Relaxed surfaces of CoPd (R-3m)

Miller indices refer to the conventional cell with roughly a = 2.6 Å, c = 25.6 Å. A slab's termination, or an adsorbate's site, needn't be the most stable one. Unless it was free, the lattice is the bulk crystal's, which may come from another functional.

A (0001) slab with O added as an adsorbate (Co28OPd28, net moment 63.2 μB), relaxed in r2SCAN with the first 28 atoms held:
57
Lattice="-1.3332 6.9273 0 -6.6658 2.3091 0 0 0 28.8906" pbc="T T F"
Pd 0 0 5.885
Pd -3.999 2.309 5.885
Pd -1.333 2.309 5.885
Pd -5.333 4.618 5.885
Pd -2.666 4.618 5.885
Pd -6.666 6.927 5.885
Pd -3.999 6.927 5.885
Co -2.666 1.539 7.985
Co -6.666 3.848 7.985
Co -3.999 3.848 7.985
Co -1.333 3.848 7.985
Co -5.333 6.158 7.985
Co -2.666 6.158 7.985
Co -6.666 8.467 7.985
Co -1.333 0.77 9.89
Co -5.333 3.079 9.89
Co -2.666 3.079 9.89
Co -6.666 5.388 9.89
Co -3.999 5.388 9.89
Co -1.333 5.388 9.89
Co -5.333 7.697 9.89
Pd 0 0 12.005
Pd -3.999 2.309 12.005
Pd -1.333 2.309 12.005
Pd -5.333 4.618 12.005
Pd -2.666 4.618 12.005
Pd -6.666 6.927 12.005
Pd -3.999 6.927 12.005
Pd -2.667 1.54 14.408
Pd -6.668 3.842 14.363
Pd -1.333 3.848 14.402
Pd -4.004 3.853 14.363
Pd -5.333 6.157 14.408
Pd -2.666 6.158 14.408
Pd -6.66 8.468 14.363
Co -1.296 0.822 16.522
Co -2.77 3.162 16.487
Co -6.686 5.256 16.487
Co -3.972 5.33 16.522
Co -1.209 5.436 16.487
Co -5.397 7.703 16.522
Co -5.333 3.079 16.57
Co -3.873 2.214 18.353
Co -1.405 2.412 18.396
Co -2.541 4.629 18.396
Co -5.314 4.775 18.353
Co -6.719 6.813 18.396
Co -3.999 6.927 18.371
Co -1.479 6.865 18.353
Pd -6.665 3.848 20.433
Pd -4 3.849 20.433
Pd -6.665 8.467 20.433
Pd -2.643 1.532 20.508
Pd -1.333 3.848 20.542
Pd -2.684 6.141 20.508
Pd -5.338 6.182 20.508
O -5.333 3.079 21.784

A (0001) slab with O added as an adsorbate (Co28OPd28, net moment 63.8 μB), relaxed in r2SCAN with the first 28 atoms held:
57
Lattice="-1.3332 6.9273 0 -6.6658 2.3091 0 0 0 28.8906" pbc="T T F"
Pd 0 0 5.885
Pd -3.999 2.309 5.885
Pd -1.333 2.309 5.885
Pd -5.333 4.618 5.885
Pd -2.666 4.618 5.885
Pd -6.666 6.927 5.885
Pd -3.999 6.927 5.885
Co -2.666 1.539 7.985
Co -6.666 3.848 7.985
Co -3.999 3.848 7.985
Co -1.333 3.848 7.985
Co -5.333 6.158 7.985
Co -2.666 6.158 7.985
Co -6.666 8.467 7.985
Co -1.333 0.77 9.89
Co -5.333 3.079 9.89
Co -2.666 3.079 9.89
Co -6.666 5.388 9.89
Co -3.999 5.388 9.89
Co -1.333 5.388 9.89
Co -5.333 7.697 9.89
Pd 0 0 12.005
Pd -3.999 2.309 12.005
Pd -1.333 2.309 12.005
Pd -5.333 4.618 12.005
Pd -2.666 4.618 12.005
Pd -6.666 6.927 12.005
Pd -3.999 6.927 12.005
Pd -2.67 1.538 14.366
Pd -6.664 3.842 14.408
Pd -1.33 3.846 14.366
Pd -3.999 3.853 14.366
Pd -5.333 6.158 14.381
Pd -2.661 6.162 14.408
Pd -6.672 8.469 14.408
Co -1.429 0.842 16.534
Co -5.222 3.126 16.534
Co -2.666 3.079 16.463
Co -1.348 5.269 16.534
Co -6.664 5.36 16.494
Co -3.976 5.404 16.494
Co -5.358 7.709 16.494
Co 0 0 18.308
Co -3.889 2.261 18.404
Co -1.347 2.429 18.404
Co -2.763 4.546 18.404
Co -5.323 4.701 18.4
Co -6.598 6.878 18.4
Co -4.076 6.894 18.4
Pd -2.663 1.54 20.507
Pd -4.001 3.845 20.507
Pd -6.671 3.869 20.492
Pd -1.336 3.851 20.507
Pd -2.682 6.143 20.492
Pd -5.333 6.158 20.539
Pd -6.645 8.461 20.492
O 0 0 21.807
